Relaxed structures: CsNa2F3

In CsNa2F3, one F atom in 15 (6-fold site) was replaced by O, S or Br. All runs used one cell of 30 atoms, in which the atoms and the lattice relaxed.

CsNa2F3 (Immm), relaxed in PBEsol:
{"group": "Immm", "cell": {"a": 3.878, "b": 4.568, "c": 11.708}, "sites": [["Cs", "2a", 0, 0, 0], ["F", "2c", 0, 0, 0.5], ["F", "4j", 0, 0.5, 0.2904], ["Na", "4i", 0, 0, 0.3092]]}

CsNa2F3 (Immm), relaxed in r2SCANh:
{"group": "Immm", "cell": {"a": 3.962, "b": 4.516, "c": 11.515}, "sites": [["Cs", "2a", 0, 0, 0], ["F", "2c", 0, 0, 0.5], ["F", "4j", 0, 0.5, 0.2835], ["Na", "4i", 0, 0, 0.308]]}

O substituting for F (6-fold site) in CsNa2F3 (Immm), 1 in 15, spin-polarized, relaxed in PBEsol:
{"group": "C2/m", "cell": {"a": 12.486, "b": 11.782, "c": 8.984, "beta": 128.03}, "sites": [["Cs", "2c", 0, 0, 0.5], ["Cs", "4i", 0.0991, 0.5, 0.8982], ["Cs", "4i", 0.1999, 0, 0.3017], ["F", "4g", 0, 0.2911, 0], ["F", "4i", 0.1008, 0, 0.9021], ["F", "4i", 0.1999, 0.5, 0.296], ["F", "8j", 0.1008, 0.206, 0.3991], ["F", "8j", 0.1998, 0.2893, 0.7998], ["Na", "4h", 0, 0.3032, 0.5], ["Na", "8j", 0.1004, 0.1902, 0.9013], ["Na", "8j", 0.1993, 0.3097, 0.2997], ["O", "2d", 0, 0.5, 0.5]]}

O substituting for F (6-fold site) in CsNa2F3 (Immm), 1 in 15, spin-polarized, relaxed in r2SCAN:
{"group": "C2/m", "cell": {"a": 12.707, "b": 11.625, "c": 9.123, "beta": 129.3}, "sites": [["Cs", "2c", 0, 0, 0.5], ["Cs", "4i", 0.1007, 0.5, 0.902], ["Cs", "4i", 0.1992, 0, 0.3006], ["F", "4g", 0, 0.2852, 0], ["F", "4i", 0.1008, 0, 0.9018], ["F", "4i", 0.1996, 0.5, 0.2984], ["F", "8j", 0.1006, 0.2115, 0.399], ["F", "8j", 0.2, 0.2828, 0.7997], ["Na", "4h", 0, 0.3014, 0.5], ["Na", "8j", 0.1004, 0.1915, 0.9014], ["Na", "8j", 0.1992, 0.3086, 0.3002], ["O", "2d", 0, 0.5, 0.5]]}

O substituting for F (6-fold site) in CsNa2F3 (Immm), 1 in 15, spin-polarized, relaxed in HSE06:
{"group": "C2/m", "cell": {"a": 12.756, "b": 11.799, "c": 9.164, "beta": 128.98}, "sites": [["Cs", "2c", 0, 0, 0.5], ["Cs", "4i", 0.1003, 0.5, 0.9017], ["Cs", "4i", 0.1989, 0, 0.3009], ["F", "4g", 0, 0.2861, 0], ["F", "4i", 0.1013, 0, 0.9023], ["F", "4i", 0.1997, 0.5, 0.2982], ["F", "8j", 0.1006, 0.2106, 0.399], ["F", "8j", 0.2, 0.2839, 0.7996], ["Na", "4h", 0, 0.3024, 0.5], ["Na", "8j", 0.1005, 0.191, 0.9014], ["Na", "8j", 0.1992, 0.309, 0.3001], ["O", "2d", 0, 0.5, 0.5]]}

O substituting for F (6-fold site) in CsNa2F3 (Immm), 1 in 15, spin-polarized, relaxed in r2SCANh:
{"group": "C2/m", "cell": {"a": 12.692, "b": 11.595, "c": 9.11, "beta": 129.36}, "sites": [["Cs", "2c", 0, 0, 0.5], ["Cs", "4i", 0.1007, 0.5, 0.9022], ["Cs", "4i", 0.199, 0, 0.3004], ["F", "4g", 0, 0.2848, 0], ["F", "4i", 0.1009, 0, 0.9019], ["F", "4i", 0.1996, 0.5, 0.2985], ["F", "8j", 0.1006, 0.2118, 0.399], ["F", "8j", 0.2, 0.2824, 0.7997], ["Na", "4h", 0, 0.3013, 0.5], ["Na", "8j", 0.1004, 0.1915, 0.9014], ["Na", "8j", 0.1992, 0.3086, 0.3002], ["O", "2d", 0, 0.5, 0.5]]}

S substituting for F (6-fold site) in CsNa2F3 (Immm), 1 in 15, spin-polarized, relaxed in PBEsol:
{"group": "C2/m", "cell": {"a": 12.76, "b": 11.99, "c": 9.195, "beta": 129.04}, "sites": [["Cs", "2c", 0, 0, 0.5], ["Cs", "4i", 0.1137, 0.5, 0.9361], ["Cs", "4i", 0.1833, 0, 0.2912], ["F", "4g", 0, 0.2916, 0], ["F", "4i", 0.1054, 0, 0.9105], ["F", "4i", 0.2009, 0.5, 0.3081], ["F", "8j", 0.1007, 0.1981, 0.393], ["F", "8j", 0.2015, 0.2675, 0.7975], ["Na", "4h", 0, 0.2782, 0.5], ["Na", "8j", 0.1036, 0.1919, 0.9094], ["Na", "8j", 0.1954, 0.3122, 0.3049], ["S", "2d", 0, 0.5, 0.5]]}

S substituting for F (6-fold site) in CsNa2F3 (Immm), 1 in 15, spin-polarized, relaxed in r2SCAN (doubtful: it relaxed to a cell whose proportions differ from the given one's by over 8%):
{"group": "C2/m", "cell": {"a": 13.521, "b": 11.748, "c": 9.633, "beta": 133.99}, "sites": [["Cs", "2b", 0, 0.5, 0], ["Cs", "4i", 0.1211, 0, 0.4538], ["Cs", "4i", 0.176, 0.5, 0.791], ["F", "4h", 0, 0.2397, 0.5], ["F", "4i", 0.1121, 0.5, 0.4262], ["F", "4i", 0.1872, 0, 0.8099], ["F", "8j", 0.0995, 0.2886, 0.8943], ["F", "8j", 0.2035, 0.2782, 0.301], ["Na", "4g", 0, 0.2297, 0], ["Na", "8j", 0.1078, 0.3082, 0.4155], ["Na", "8j", 0.1925, 0.1897, 0.8034], ["S", "2a", 0, 0, 0]]}

S substituting for F (6-fold site) in CsNa2F3 (Immm), 1 in 15, spin-polarized, relaxed in HSE06:
{"group": "C2/m", "cell": {"a": 13.165, "b": 12.027, "c": 9.429, "beta": 130.84}, "sites": [["Cs", "2b", 0, 0.5, 0], ["Cs", "4i", 0.1143, 0, 0.4396], ["Cs", "4i", 0.1796, 0.5, 0.7924], ["F", "4h", 0, 0.2174, 0.5], ["F", "4i", 0.1096, 0.5, 0.4181], ["F", "4i", 0.1979, 0, 0.8079], ["F", "8j", 0.1005, 0.2968, 0.8931], ["F", "8j", 0.2012, 0.2473, 0.2978], ["Na", "4g", 0, 0.2243, 0], ["Na", "8j", 0.105, 0.3078, 0.4115], ["Na", "8j", 0.1953, 0.1887, 0.8045], ["S", "2a", 0, 0, 0]]}

S substituting for F (6-fold site) in CsNa2F3 (Immm), 1 in 15, spin-polarized, relaxed in r2SCANh (doubtful: it relaxed to a cell whose proportions differ from the given one's by over 8%):
{"group": "C2/m", "cell": {"a": 13.453, "b": 11.732, "c": 9.591, "beta": 133.69}, "sites": [["Cs", "2b", 0, 0.5, 0], ["Cs", "4i", 0.1209, 0, 0.4537], ["Cs", "4i", 0.1764, 0.5, 0.7915], ["F", "4h", 0, 0.2361, 0.5], ["F", "4i", 0.1121, 0.5, 0.4263], ["F", "4i", 0.1878, 0, 0.8101], ["F", "8j", 0.0997, 0.2902, 0.8941], ["F", "8j", 0.2031, 0.2762, 0.3005], ["Na", "4g", 0, 0.2297, 0], ["Na", "8j", 0.1074, 0.3081, 0.4154], ["Na", "8j", 0.1927, 0.1895, 0.8038], ["S", "2a", 0, 0, 0]]}

Br substituting for F (6-fold site) in CsNa2F3 (Immm), 1 in 15, relaxed in PBEsol:
{"group": "C2/m", "cell": {"a": 13.644, "b": 11.88, "c": 9.659, "beta": 134.56}, "sites": [["Br", "2a", 0, 0, 0], ["Cs", "2b", 0, 0.5, 0], ["Cs", "4i", 0.1231, 0, 0.4569], ["Cs", "4i", 0.1672, 0.5, 0.7905], ["F", "4h", 0, 0.2444, 0.5], ["F", "4i", 0.1204, 0.5, 0.4387], ["F", "4i", 0.183, 0, 0.8043], ["F", "8j", 0.0986, 0.2905, 0.8937], ["F", "8j", 0.2036, 0.2864, 0.3017], ["Na", "4g", 0, 0.2323, 0], ["Na", "8j", 0.1106, 0.3101, 0.4206], ["Na", "8j", 0.191, 0.189, 0.8025]]}

Br substituting for F (6-fold site) in CsNa2F3 (Immm), 1 in 15, relaxed in HSE06:
{"group": "C2/m", "cell": {"a": 13.769, "b": 11.976, "c": 9.745, "beta": 134.56}, "sites": [["Br", "2a", 0, 0, 0], ["Cs", "2b", 0, 0.5, 0], ["Cs", "4i", 0.1213, 0, 0.4534], ["Cs", "4i", 0.1689, 0.5, 0.7902], ["F", "4h", 0, 0.245, 0.5], ["F", "4i", 0.1181, 0.5, 0.4335], ["F", "4i", 0.1861, 0, 0.8049], ["F", "8j", 0.0989, 0.2866, 0.8944], ["F", "8j", 0.2032, 0.2825, 0.3017], ["Na", "4g", 0, 0.2315, 0], ["Na", "8j", 0.1093, 0.3096, 0.4179], ["Na", "8j", 0.1922, 0.1896, 0.8022]]}
